Relaxed structures: Fm-3m ScS(100) on P-3m1 Ta2C(0001)

3 cells of ScS(100) on 5 of Ta2C(0001), with [001] along [1-100]; the film is strained by +3.2% and −0.7% in the plane and −0.1% along its normal. The learned potential PET-MAD placed the film on the substrate, for up to three pairs of terminations. DFT then relaxed up to 6 Å on each side of the interface, with the rest of the substrate held and the rest of the film rigid, and the same atoms of each slab alone.

The interface (15 C, 15 S, 15 Sc and 30 Ta atoms), relaxed in r2SCAN+rVV10:
75
Lattice="0 5.3739 0 -7.7565 -2.6869 0 0 0 38.4" pbc="T T F"
Ta -6.204 -1.787 6.531
Ta -7.755 0.9 6.531
Ta -4.653 0.9 6.531
Ta -1.55 0.9 6.531
Ta -3.101 3.587 6.531
C -7.752 -2.683 7.798
C -6.201 0.004 7.798
C -3.098 0.004 7.798
C -4.649 2.691 7.798
C -1.547 2.691 7.798
Ta -7.752 -0.892 9.043
Ta -4.649 -0.892 9.043
Ta -6.2 1.795 9.043
Ta -3.098 1.795 9.043
Ta -1.546 4.482 9.043
Ta -6.205 -1.791 11.459
Ta -4.654 0.896 11.459
Ta -1.551 0.896 11.459
Ta -3.103 3.583 11.459
Ta 0 3.583 11.459
C -6.205 0 12.711
C -3.103 0 12.711
C 0 0 12.711
C -4.654 2.687 12.711
C -1.551 2.687 12.711
Ta -4.654 -0.896 13.963
Ta -6.205 1.791 13.963
Ta -3.103 1.791 13.963
Ta 0 1.791 13.963
Ta -1.551 4.478 13.963
Ta -6.23 -1.768 16.398
Ta -4.654 0.921 16.358
Ta -1.54 0.913 16.44
Ta -3.079 3.604 16.396
Ta -0.013 3.599 16.441
C -6.229 0.022 17.631
C -3.082 0.023 17.631
C -4.656 2.729 17.582
C -0.015 0.006 17.69
C -1.54 2.695 17.689
Ta -4.655 -0.813 18.787
Ta -6.157 1.818 18.855
Ta -3.154 1.823 18.857
Ta -7.743 -0.919 18.982
Ta -1.569 4.457 18.979
S -4.655 0.938 20.837
Sc -4.654 3.506 21.44
S -7.26 -1.318 21.48
Sc -7.29 1.324 21.526
Sc -2.027 1.322 21.529
S -2.052 4.052 21.479
Sc -4.656 1.321 23.901
Sc -7.249 -1.386 23.986
S -4.656 -1.363 24.022
Sc -2.062 3.984 23.982
S -7.234 1.311 24.071
S -2.078 1.305 24.072
S -7.24 -1.357 26.624
Sc -4.655 -1.357 26.624
Sc -7.24 1.33 26.624
S -4.655 1.33 26.624
Sc -2.069 1.33 26.624
S -2.069 4.017 26.624
Sc -7.241 -1.36 29.234
S -4.657 -1.362 29.159
S -7.242 1.325 29.159
Sc -4.655 1.327 29.234
S -2.071 1.325 29.159
Sc -2.07 4.014 29.234
Sc -4.657 -1.359 31.615
Sc -7.242 1.328 31.615
Sc -2.071 1.328 31.615
S -7.242 -1.359 31.91
S -4.657 1.328 31.91
S -2.071 4.015 31.91

The strained slab of Fm-3m ScS(100) alone (15 S and 15 Sc atoms), relaxed in r2SCAN+rVV10:
30
Lattice="0 5.3739 0 -7.7565 -2.6869 0 0 0 24" pbc="T T F"
S -7.245 -1.276 6.674
S -4.659 1.411 6.674
S -2.074 4.098 6.674
Sc -4.659 -1.277 7.002
Sc -7.245 1.411 7.002
Sc -2.074 1.411 7.002
Sc -7.244 -1.276 9.348
Sc -4.658 1.412 9.348
Sc -2.073 4.097 9.348
S -4.658 -1.275 9.459
S -7.244 1.411 9.459
S -2.073 1.411 9.459
S -7.243 -1.271 12.004
Sc -4.658 -1.271 12.004
Sc -7.243 1.416 12.004
S -4.658 1.416 12.004
Sc -2.072 1.416 12.004
S -2.072 4.103 12.004
S -4.66 -1.276 14.539
S -7.245 1.411 14.539
S -2.074 1.411 14.539
Sc -7.244 -1.274 14.614
Sc -4.658 1.413 14.614
Sc -2.073 4.1 14.614
Sc -4.66 -1.273 16.995
Sc -7.245 1.414 16.995
Sc -2.074 1.414 16.995
S -7.245 -1.273 17.29
S -4.66 1.414 17.29
S -2.074 4.101 17.29
